Relaxed structures from a DFT study of the reaction Zn (adatom) + Ga (top layer) → Zn (top layer) + Ga (adatom) (an adatom's exchange into the top layer) on clean GaN(10-10)

They can include metastable forms and reference structures, such as a clean host or a free molecule. Learned potentials proposed many of the starting structures, and made any amorphous part.

A slab (Ga48H16N48Zn), relaxed in r2SCAN+rVV10 with the first 48 atoms held:
113
Lattice="12.7076 0 0 0 10.3482 0 0 0 22.5" pbc="T T F"
H 0 4.658 6
H 3.177 4.658 6
H 6.354 4.658 6
H 9.531 4.658 6
H 0 9.832 6
H 3.177 9.832 6
H 6.354 9.832 6
H 9.531 9.832 6
H 0 2.281 6.529
H 3.177 2.281 6.529
H 6.354 2.281 6.529
H 9.531 2.281 6.529
H 0 7.455 6.529
H 3.177 7.455 6.529
H 6.354 7.455 6.529
H 9.531 7.455 6.529
Ga 0 0 7.483
Ga 3.177 0 7.483
Ga 6.354 0 7.483
Ga 9.531 0 7.483
N 0 1.949 7.483
N 3.177 1.949 7.483
N 6.354 1.949 7.483
N 9.531 1.949 7.483
Ga 0 5.174 7.483
Ga 3.177 5.174 7.483
Ga 6.354 5.174 7.483
Ga 9.531 5.174 7.483
N 0 7.123 7.483
N 3.177 7.123 7.483
N 6.354 7.123 7.483
N 9.531 7.123 7.483
Ga 1.589 2.587 8.4
Ga 4.765 2.587 8.4
Ga 7.942 2.587 8.4
Ga 11.119 2.587 8.4
N 1.589 4.536 8.4
N 4.765 4.536 8.4
N 7.942 4.536 8.4
N 11.119 4.536 8.4
Ga 1.589 7.761 8.4
Ga 4.765 7.761 8.4
Ga 7.942 7.761 8.4
Ga 11.119 7.761 8.4
N 1.589 9.71 8.4
N 4.765 9.71 8.4
N 7.942 9.71 8.4
N 11.119 9.71 8.4
N 1.589 1.925 10.22
N 4.762 1.928 10.214
N 7.942 1.925 10.218
N 11.123 1.928 10.213
Ga 4.766 5.129 10.247
Ga 7.942 5.134 10.238
Ga 11.12 5.129 10.246
N 1.588 7.097 10.221
N 4.765 7.094 10.22
N 7.942 7.096 10.22
N 11.12 7.094 10.22
Ga 1.588 10.308 10.246
Ga 4.765 10.313 10.244
Ga 7.942 10.311 10.245
Ga 11.12 10.313 10.244
Ga 1.589 5.131 10.251
Ga -0.001 2.583 11.109
Ga 3.178 2.583 11.109
Ga 6.355 2.566 11.127
Ga 9.529 2.566 11.126
Ga 0 7.763 11.107
Ga 3.177 7.763 11.107
Ga 6.352 7.77 11.098
Ga 9.533 7.77 11.098
N 3.181 4.521 11.173
N 6.366 4.516 11.173
N 9.519 4.516 11.172
N 12.704 4.522 11.173
N 0 9.698 11.165
N 3.178 9.698 11.165
N 6.352 9.697 11.158
N 9.532 9.697 11.158
N 0.011 1.911 13.002
N 3.166 1.911 13.001
N 6.303 1.904 12.972
N 9.581 1.904 12.971
Ga 6.332 5.137 13.048
Ga 9.553 5.137 13.044
N 0 7.079 12.997
N 3.177 7.079 12.997
N 6.353 7.082 12.989
N 9.531 7.082 12.988
Ga 3.178 5.135 13.099
Ga 12.706 5.136 13.1
Ga 0 10.312 13.092
Ga 3.177 10.312 13.092
Ga 6.343 10.331 13.083
Ga 9.541 10.331 13.083
Ga 1.588 2.733 13.641
Ga 4.762 2.725 13.63
Ga 11.122 2.724 13.629
Ga 1.589 7.902 13.636
Ga 4.764 7.906 13.631
Ga 7.942 7.924 13.61
Ga 11.121 7.906 13.631
Zn 7.942 2.666 13.651
N 1.588 4.524 13.906
N 4.776 4.523 13.915
N 11.108 4.523 13.915
N 1.588 9.691 13.894
N 4.764 9.69 13.897
N 7.943 9.706 13.872
N 11.12 9.69 13.897
N 7.943 4.596 13.987
Ga 7.972 5.055 15.833
